Relaxed crystal structures

Cu2CdSiSe2S2 (C2), relaxed in r2SCAN+rVV10:
{"group": "C2", "cell": {"a": 11.806, "b": 5.57, "c": 5.575, "beta": 117.24}, "sites": [["Cu", "4c", 0.2501, 0, 0.2787], ["Cd", "2a", 0, 0.4966, 0], ["Si", "2b", 0, 0.0183, 0.5], ["Se", "4c", 0.1345, 0.7863, 0.8554], ["S", "4c", 0.1272, 0.2283, 0.4059]]}

CdVO3Cl (Pnma), relaxed in r2SCAN+rVV10:
{"group": "Pnma", "cell": {"a": 15.481, "b": 3.634, "c": 6.845}, "sites": [["Cd", "4c", 0.1696, 0.25, 0.0807], ["V", "4c", 0.4984, 0.25, 0.8175], ["O", "4c", 0.0073, 0.25, 0.3945], ["O", "4c", 0.0838, 0.25, 0.8191], ["O", "4c", 0.4089, 0.25, 0.6769], ["Cl", "4c", 0.2256, 0.25, 0.4473]]}

BiCdS2Cl (Pnma), relaxed in r2SCAN+rVV10:
{"group": "Pnma", "cell": {"a": 9.49, "b": 3.972, "c": 12.504}, "sites": [["Bi", "4c", 0.1979, 0.25, 0.0252], ["Cd", "4c", 0.4963, 0.25, 0.7626], ["S", "4c", 0.2516, 0.25, 0.6691], ["S", "4c", 0.4475, 0.25, 0.3883], ["Cl", "4c", 0.0717, 0.25, 0.3955]]}

Cd4Al6O12Te (I-43m), relaxed in r2SCAN+rVV10:
{"group": "I-43m", "cell": {"a": 8.953}, "sites": [["Cd", "8c", 0.1794, 0.1794, 0.1794], ["Al", "12d", 0.25, 0.5, 0], ["O", "24g", 0.1435, 0.1435, 0.4202], ["Te", "2a", 0, 0, 0]]}

Cd2P2O7 (P-1), relaxed in r2SCAN+rVV10:
{"group": "P-1", "cell": {"a": 6.607, "b": 6.588, "c": 6.701, "alpha": 85.15, "beta": 64.97, "gamma": 82.74}, "sites": [["Cd", "2i", 0.1187, 0.1583, 0.2521], ["Cd", "2i", 0.2687, 0.3707, 0.6718], ["P", "2i", 0.24, 0.6571, 0.238], ["P", "2i", 0.3647, 0.8677, 0.8037], ["O", "2i", 0.0686, 0.83, 0.3634], ["O", "2i", 0.1105, 0.5016, 0.1954], ["O", "2i", 0.2137, 0.7418, 0.7596], ["O", "2i", 0.256, 0.0826, 0.884], ["O", "2i", 0.3924, 0.5643, 0.3454], ["O", "2i", 0.3977, 0.1334, 0.375], ["O", "2i", 0.4076, 0.7529, 0.01]]}

Cd2As2O7 (C2/m), relaxed in r2SCAN+rVV10:
{"group": "C2/m", "cell": {"a": 6.984, "b": 9.014, "c": 4.851, "beta": 101.51}, "sites": [["Cd", "4g", 0, 0.3023, 0], ["As", "4i", 0.2285, 0, 0.4114], ["O", "2c", 0, 0, 0.5], ["O", "4i", 0.386, 0, 0.7193], ["O", "8j", 0.2373, 0.1556, 0.2253]]}

TlCdI3 (Pnma), relaxed in r2SCAN+rVV10:
{"group": "Pnma", "cell": {"a": 10.095, "b": 4.4, "c": 16.271}, "sites": [["Tl", "4c", 0.0603, 0.25, 0.1763], ["Cd", "4c", 0.3327, 0.25, 0.9446], ["I", "4c", 0.2085, 0.25, 0.785], ["I", "4c", 0.3377, 0.25, 0.5107], ["I", "4c", 0.4773, 0.25, 0.1076]]}
